Relaxed structures from a DFT study of Mo(C6H6)2 adsorbed on amorphous SiO2 with 4.1 Si-CH3 per nm²

They can include metastable forms and reference structures, such as a clean host or a free molecule. Learned potentials proposed many of the starting structures, and made any amorphous part.

A slab (C18H36MoO54Si29), relaxed in r2SCAN+rVV10 with the first 34 atoms held:
138
Lattice="12.0481 0 0 -0.1842 12.0409 0 0 0 32" pbc="T T F"
H 6.495 8.504 5
H 1.397 2.37 5.221
H 5.891 4.253 5.189
H 11.44 11.547 5.236
O 0.269 11.591 5.618
O 0.771 2.226 5.933
O 8.161 3.645 6.092
H 10.633 4.226 6.212
Si 6.606 3.958 6.436
Si 6.571 8.685 6.449
Si 0.771 0.764 6.654
O 7.192 10.182 6.744
H 2.94 4.14 6.884
Si 9.444 3.98 7.027
O 5.941 2.668 7.147
O 7.549 7.546 7.092
O 5.076 8.57 7.086
O 2.237 0.405 7.21
O 6.488 5.182 7.481
O 9.145 0.083 7.704
O 11.695 0.874 7.784
O 9.067 5.368 7.81
O 3.884 10.753 7.875
O 9.703 2.679 7.951
Si 7.654 6.183 7.968
Si 7.948 10.878 8
Si 3.326 0.06 8.346
Si 10.2 1.178 8.301
Si 4.285 9.267 8.312
O 8.806 9.659 8.647
O 2.967 8.441 8.835
O 6.863 11.426 9.101
O 5.329 9.28 9.562
O 2.308 11.819 9.685
Si 2.996 4.306 8.336
O 2.988 5.899 8.483
O 4.468 1.165 8.659
Si 5.356 2.518 8.665
O 4.366 3.744 8.985
O 1.779 3.63 9.173
O 7.327 6.463 9.523
Si 2.849 7.032 9.598
O 6.517 2.622 9.808
O 10.335 1.086 9.902
Si 9.226 9.488 10.203
O 1.422 6.815 10.345
O 10.704 10.054 10.439
O 11.715 3.264 10.595
O 4.149 7.031 10.583
Si 1.286 3.339 10.692
O 9.046 7.977 10.716
Si 7.104 11.457 10.71
O 9.021 3.142 10.818
Si 10.441 2.33 10.937
Si 4.986 8.398 10.917
Si 7.574 2.41 11.021
Si 7.708 7.089 10.959
Si 2.031 0.321 11.133
O 7.922 0.841 11.068
O 8.205 10.359 11.09
O 1.986 1.956 11.216
O 0.339 11.869 11.362
O 6.428 7.96 11.516
O 1.663 4.595 11.686
Si 11.459 10.619 11.749
O 5.883 11.218 11.741
Si 1.174 6.155 11.815
O 3.974 9.248 11.851
O 8.073 5.976 12.047
O 0.345 9.373 12.186
O 2.798 11.663 12.248
O 10.723 1.768 12.414
O 7.051 2.734 12.527
O 11.729 6.193 12.461
O 1.957 7.207 12.799
Si 3.389 10.307 12.934
O 10.41 11.195 12.867
H 10.407 4.308 13.209
H 8.922 3.447 13.304
Si 1.168 8.557 13.317
Si 5.998 11.197 13.402
Si 10.307 0.652 13.513
Si 8.565 5.843 13.606
H 8.31 10.329 13.596
C 9.474 4.245 13.769
H 7.091 9.089 13.838
O 6.195 0.682 13.915
O 8.746 0.982 13.863
Si 7.33 1.823 13.889
O 2.271 9.585 13.867
O 4.574 10.654 13.947
Si 11.311 6.663 14.009
O 9.716 6.971 13.968
C 7.342 10.13 14.047
H 6.281 5.412 14.348
O 0.055 8.057 14.372
H 6.689 7.11 14.536
C 7.071 6.095 14.664
H 0.344 0.691 14.788
H 9.708 3.978 14.797
H 11.933 4.424 14.942
C 11.331 0.797 15.03
H 7.428 10.257 15.13
C 11.908 5.457 15.281
C 7.057 2.787 15.43
H 6.093 3.295 15.353
H 10.035 9.468 15.41
H 11.189 1.764 15.519
H 0.874 5.748 15.564
H 11.068 0.014 15.747
H 7.812 3.524 15.683
H 7.266 5.935 15.725
H 11.293 5.514 16.183
H 8.024 8.228 16.193
H 6.981 2.077 16.256
H 8.796 0.572 16.398
C 9.973 9.139 16.44
C 8.834 8.425 16.883
H -0.14 9.948 17
H 6.524 11.381 17.023
C 11.032 9.408 17.34
C 8.664 0.211 17.41
C 7.303 11.544 17.761
H 10.582 0.962 18.105
C 8.749 7.981 18.226
Mo 9.103 10.232 18.246
C 9.678 0.428 18.377
H 7.869 7.447 18.566
C 10.948 8.967 18.684
C 9.806 8.255 19.128
C 7.144 11.046 19.078
H 6.251 10.491 19.342
H 11.753 9.184 19.376
C 9.333 11.972 19.693
C 8.159 11.258 20.043
H 9.738 7.929 20.16
H 10.297 0.085 20.43
H 8.044 10.864 21.046

A slab (C18H36MoO54Si29), relaxed in r2SCAN+rVV10 with the first 34 atoms held:
138
Lattice="12.0481 0 0 -0.1842 12.0409 0 0 0 32" pbc="T T F"
H 6.495 8.504 5
H 1.397 2.37 5.221
H 5.891 4.253 5.189
H 11.44 11.547 5.236
O 0.269 11.591 5.618
O 0.771 2.226 5.933
O 8.161 3.645 6.092
H 10.633 4.226 6.212
Si 6.606 3.958 6.436
Si 6.571 8.685 6.449
Si 0.771 0.764 6.654
O 7.192 10.182 6.744
H 2.94 4.14 6.884
Si 9.444 3.98 7.027
O 5.941 2.668 7.147
O 7.549 7.546 7.092
O 5.076 8.57 7.086
O 2.237 0.405 7.21
O 6.488 5.182 7.481
O 9.145 0.083 7.704
O 11.695 0.874 7.784
O 9.067 5.368 7.81
O 3.884 10.753 7.875
O 9.703 2.679 7.951
Si 7.654 6.183 7.968
Si 7.948 10.878 8
Si 3.326 0.06 8.346
Si 10.2 1.178 8.301
Si 4.285 9.267 8.312
O 8.806 9.659 8.647
O 2.967 8.441 8.835
O 6.863 11.426 9.101
O 5.329 9.28 9.562
O 2.308 11.819 9.685
Si 2.999 4.307 8.335
O 2.997 5.901 8.479
O 4.469 1.164 8.659
Si 5.357 2.518 8.666
O 4.366 3.743 8.986
O 1.778 3.637 9.172
O 7.328 6.458 9.525
Si 2.852 7.031 9.593
O 6.513 2.623 9.816
O 10.332 1.084 9.901
Si 9.221 9.484 10.204
O 1.42 6.816 10.331
O 10.7 10.048 10.436
O 11.71 3.268 10.583
O 4.145 7.032 10.587
Si 1.28 3.343 10.687
O 9.044 7.973 10.716
Si 7.104 11.456 10.711
O 9.019 3.141 10.817
Si 10.44 2.331 10.932
Si 4.986 8.398 10.918
Si 7.573 2.409 11.027
Si 7.707 7.082 10.963
Si 2.021 0.326 11.126
O 7.923 0.841 11.066
O 8.202 10.355 11.094
O 1.98 1.961 11.213
O 0.328 11.877 11.341
O 6.427 7.955 11.514
O 1.65 4.599 11.684
Si 11.459 10.621 11.739
O 5.883 11.224 11.746
Si 1.162 6.161 11.799
O 3.977 9.252 11.855
O 8.072 5.974 12.056
O 0.362 9.386 12.171
O 2.779 11.663 12.246
O 10.734 1.768 12.405
O 11.711 6.215 12.427
O 7.061 2.728 12.539
O 1.942 7.209 12.792
Si 3.379 10.312 12.928
O 10.419 11.193 12.863
H 10.428 4.315 13.161
H 8.962 3.426 13.291
Si 1.16 8.564 13.313
Si 5.993 11.199 13.407
Si 10.32 0.651 13.504
Si 8.572 5.821 13.613
C 9.508 4.234 13.742
H 7.065 9.065 13.746
H 8.299 10.315 13.712
O 6.211 0.679 13.93
O 8.759 0.964 13.85
Si 7.353 1.814 13.897
O 2.274 9.579 13.869
O 4.555 10.68 13.945
Si 11.312 6.662 13.986
O 9.719 6.954 13.987
C 7.296 10.085 14.059
H 6.299 5.389 14.427
O 0.033 8.07 14.356
H 6.729 7.084 14.574
C 7.109 6.068 14.698
H 0.359 0.705 14.778
H 9.773 3.967 14.763
H 0.057 4.445 14.81
H 3.2 6.788 14.81
C 11.347 0.82 15.018
C 11.957 5.441 15.225
H 7.279 10.116 15.151
H 11.207 1.796 15.486
C 7.139 2.752 15.463
H 6.136 3.185 15.493
H 4.478 8.819 15.512
H 0.867 5.807 15.606
H 11.088 0.051 15.749
H 7.854 3.544 15.655
C 3.787 6.769 15.721
H 7.325 5.935 15.76
H 11.284 5.352 16.081
C 4.525 7.915 16.108
H 3.251 4.725 16.224
H 7.203 2.025 16.277
C 3.825 5.598 16.517
H 0.372 7.991 16.78
C 5.31 7.883 17.287
H 1.757 9.992 17.305
H 5.866 8.762 17.591
C 4.603 5.568 17.701
C 0.995 7.992 17.666
Mo 3.179 7.344 17.848
C 1.778 9.133 17.966
C 5.349 6.711 18.084
H 4.624 4.676 18.316
H 0.458 5.977 18.274
C 1.048 6.855 18.51
H 5.938 6.694 18.994
C 2.609 9.14 19.114
H 3.218 10.008 19.337
C 1.879 6.859 19.657
C 2.658 8.003 19.96
H 1.926 5.987 20.297
H 3.304 8.003 20.83

A slab (C18H36MoO54Si29), relaxed in r2SCAN+rVV10 with the first 34 atoms held:
138
Lattice="12.0481 0 0 -0.1842 12.0409 0 0 0 32" pbc="T T F"
H 6.495 8.504 5
H 1.397 2.37 5.221
H 5.891 4.253 5.189
H 11.44 11.547 5.236
O 0.269 11.591 5.618
O 0.771 2.226 5.933
O 8.161 3.645 6.092
H 10.633 4.226 6.212
Si 6.606 3.958 6.436
Si 6.571 8.685 6.449
Si 0.771 0.764 6.654
O 7.192 10.182 6.744
H 2.94 4.14 6.884
Si 9.444 3.98 7.027
O 5.941 2.668 7.147
O 7.549 7.546 7.092
O 5.076 8.57 7.086
O 2.237 0.405 7.21
O 6.488 5.182 7.481
O 9.145 0.083 7.704
O 11.695 0.874 7.784
O 9.067 5.368 7.81
O 3.884 10.753 7.875
O 9.703 2.679 7.951
Si 7.654 6.183 7.968
Si 7.948 10.878 8
Si 3.326 0.06 8.346
Si 10.2 1.178 8.301
Si 4.285 9.267 8.312
O 8.806 9.659 8.647
O 2.967 8.441 8.835
O 6.863 11.426 9.101
O 5.329 9.28 9.562
O 2.308 11.819 9.685
Si 2.998 4.306 8.335
O 2.997 5.9 8.477
O 4.469 1.164 8.659
Si 5.357 2.517 8.666
O 4.365 3.742 8.986
O 1.777 3.635 9.171
O 7.327 6.458 9.524
Si 2.851 7.03 9.592
O 6.513 2.621 9.814
O 10.331 1.084 9.901
Si 9.219 9.483 10.205
O 1.419 6.814 10.328
O 10.698 10.045 10.44
O 11.708 3.267 10.582
O 4.144 7.03 10.586
Si 1.279 3.341 10.686
O 9.041 7.972 10.717
Si 7.103 11.455 10.712
O 9.016 3.139 10.819
Si 10.438 2.331 10.933
Si 4.983 8.397 10.917
Si 7.57 2.407 11.027
Si 7.704 7.082 10.964
Si 2.019 0.323 11.127
O 7.922 0.839 11.066
O 8.2 10.353 11.095
O 1.978 1.958 11.213
O 0.326 11.873 11.342
O 6.424 7.955 11.515
O 1.649 4.597 11.683
Si 11.456 10.619 11.743
O 5.882 11.223 11.746
Si 1.16 6.158 11.794
O 3.973 9.251 11.851
O 8.065 5.973 12.058
O 0.357 9.383 12.179
O 2.776 11.661 12.248
O 10.733 1.769 12.407
O 11.708 6.212 12.42
O 7.052 2.724 12.537
O 1.94 7.204 12.789
Si 3.376 10.309 12.928
O 10.417 11.194 12.866
H 10.413 4.31 13.162
H 8.942 3.43 13.28
Si 1.158 8.557 13.316
Si 5.991 11.194 13.407
Si 10.316 0.653 13.506
Si 8.565 5.822 13.615
C 9.492 4.23 13.74
H 7.072 9.063 13.731
H 8.3 10.32 13.72
O 6.208 0.675 13.932
O 8.755 0.966 13.85
Si 7.347 1.813 13.896
O 2.273 9.572 13.87
O 4.554 10.673 13.945
Si 11.31 6.651 13.981
O 9.718 6.95 13.984
C 7.295 10.08 14.057
H 6.287 5.415 14.434
O 0.036 8.054 14.36
H 6.741 7.103 14.588
C 7.107 6.081 14.705
H 0.353 0.704 14.784
H 9.754 3.952 14.759
H 0.032 4.42 14.785
H 3.133 6.617 14.82
C 11.341 0.821 15.022
H 7.27 10.099 15.149
C 11.947 5.415 15.209
H 11.203 1.799 15.488
C 7.125 2.755 15.459
H 6.126 3.197 15.479
H 4.341 8.713 15.451
H 0.863 5.764 15.589
H 7.846 3.539 15.658
C 3.728 6.646 15.726
H 11.078 0.055 15.753
H 7.326 5.939 15.765
H 11.277 5.328 16.068
C 4.426 7.829 16.071
H 7.173 2.028 16.275
H 3.276 4.598 16.294
C 3.819 5.5 16.555
H 0.293 7.859 16.797
C 5.222 7.862 17.242
H 1.635 9.88 17.34
H 5.746 8.771 17.514
C 4.611 5.534 17.729
C 0.921 7.86 17.678
Mo 3.12 7.254 17.846
C 1.68 9.014 17.99
C 5.315 6.716 18.072
H 0.43 5.826 18.261
H 4.673 4.662 18.369
C 1.001 6.713 18.506
H 5.913 6.749 18.975
C 2.514 9.024 19.135
H 3.105 9.902 19.369
C 1.836 6.721 19.65
C 2.59 7.878 19.966
H 1.905 5.841 20.278
H 3.238 7.882 20.835

A slab (C18H36MoO54Si29), relaxed in r2SCAN+rVV10 with the first 34 atoms held:
138
Lattice="12.0481 0 0 -0.1842 12.0409 0 0 0 32" pbc="T T F"
H 6.495 8.504 5
H 1.397 2.37 5.221
H 5.891 4.253 5.189
H 11.44 11.547 5.236
O 0.269 11.591 5.618
O 0.771 2.226 5.933
O 8.161 3.645 6.092
H 10.633 4.226 6.212
Si 6.606 3.958 6.436
Si 6.571 8.685 6.449
Si 0.771 0.764 6.654
O 7.192 10.182 6.744
H 2.94 4.14 6.884
Si 9.444 3.98 7.027
O 5.941 2.668 7.147
O 7.549 7.546 7.092
O 5.076 8.57 7.086
O 2.237 0.405 7.21
O 6.488 5.182 7.481
O 9.145 0.083 7.704
O 11.695 0.874 7.784
O 9.067 5.368 7.81
O 3.884 10.753 7.875
O 9.703 2.679 7.951
Si 7.654 6.183 7.968
Si 7.948 10.878 8
Si 3.326 0.06 8.346
Si 10.2 1.178 8.301
Si 4.285 9.267 8.312
O 8.806 9.659 8.647
O 2.967 8.441 8.835
O 6.863 11.426 9.101
O 5.329 9.28 9.562
O 2.308 11.819 9.685
Si 2.998 4.306 8.335
O 2.996 5.9 8.477
O 4.469 1.164 8.659
Si 5.357 2.517 8.666
O 4.366 3.743 8.986
O 1.778 3.634 9.171
O 7.328 6.457 9.525
Si 2.851 7.03 9.592
O 6.513 2.622 9.815
O 10.333 1.084 9.901
Si 9.221 9.484 10.204
O 1.42 6.815 10.328
O 10.7 10.049 10.437
O 11.71 3.268 10.584
O 4.145 7.03 10.585
Si 1.28 3.341 10.687
O 9.044 7.973 10.716
Si 7.103 11.455 10.712
O 9.018 3.139 10.818
Si 10.44 2.33 10.933
Si 4.985 8.396 10.917
Si 7.572 2.407 11.027
Si 7.707 7.082 10.963
Si 2.022 0.324 11.127
O 7.922 0.839 11.066
O 8.2 10.354 11.094
O 1.979 1.958 11.213
O 0.331 11.871 11.346
O 6.426 7.955 11.514
O 1.652 4.598 11.682
Si 11.457 10.619 11.742
O 5.883 11.222 11.746
Si 1.162 6.159 11.795
O 3.976 9.249 11.853
O 8.072 5.975 12.057
O 0.351 9.379 12.178
O 2.783 11.662 12.246
O 10.734 1.767 12.406
O 11.712 6.211 12.424
O 7.056 2.725 12.538
O 1.943 7.207 12.787
Si 3.379 10.309 12.928
O 10.415 11.193 12.864
H 10.422 4.309 13.157
H 8.954 3.425 13.285
Si 1.159 8.559 13.315
Si 5.993 11.195 13.408
Si 10.317 0.651 13.505
Si 8.572 5.819 13.613
C 9.503 4.23 13.738
H 7.071 9.063 13.739
H 8.301 10.317 13.712
O 8.756 0.964 13.85
O 6.208 0.675 13.931
Si 7.349 1.812 13.897
O 2.272 9.577 13.867
O 4.557 10.672 13.946
Si 11.314 6.652 13.985
O 9.722 6.949 13.987
C 7.298 10.082 14.057
H 6.297 5.397 14.431
O 0.039 8.056 14.361
H 6.739 7.088 14.583
C 7.113 6.07 14.702
H 0.355 0.704 14.779
H 9.768 3.958 14.758
H 0.053 4.427 14.791
H 3.153 6.689 14.79
C 11.344 0.819 15.019
H 7.279 10.108 15.15
C 11.956 5.42 15.215
H 11.204 1.795 15.488
C 7.133 2.752 15.462
H 6.132 3.188 15.489
H 4.437 8.721 15.474
H 0.866 5.779 15.601
H 11.084 0.05 15.75
H 7.851 3.541 15.655
C 3.742 6.675 15.699
H 7.332 5.931 15.762
H 11.282 5.325 16.07
C 4.484 7.821 16.076
H 3.203 4.635 16.219
H 7.192 2.025 16.276
C 3.779 5.508 16.503
H 0.314 7.875 16.787
C 5.271 7.796 17.254
H 1.69 9.893 17.255
H 5.831 8.676 17.55
C 4.562 5.485 17.685
C 0.95 7.894 17.663
Mo 3.142 7.265 17.826
C 1.728 9.046 17.931
C 5.311 6.629 18.058
H 4.582 4.597 18.305
H 0.437 5.885 18.312
C 1.023 6.772 18.524
H 5.902 6.617 18.966
C 2.574 9.08 19.067
H 3.179 9.956 19.268
C 1.87 6.803 19.659
C 2.643 7.959 19.932
H 1.933 5.942 20.314
H 3.301 7.98 20.793
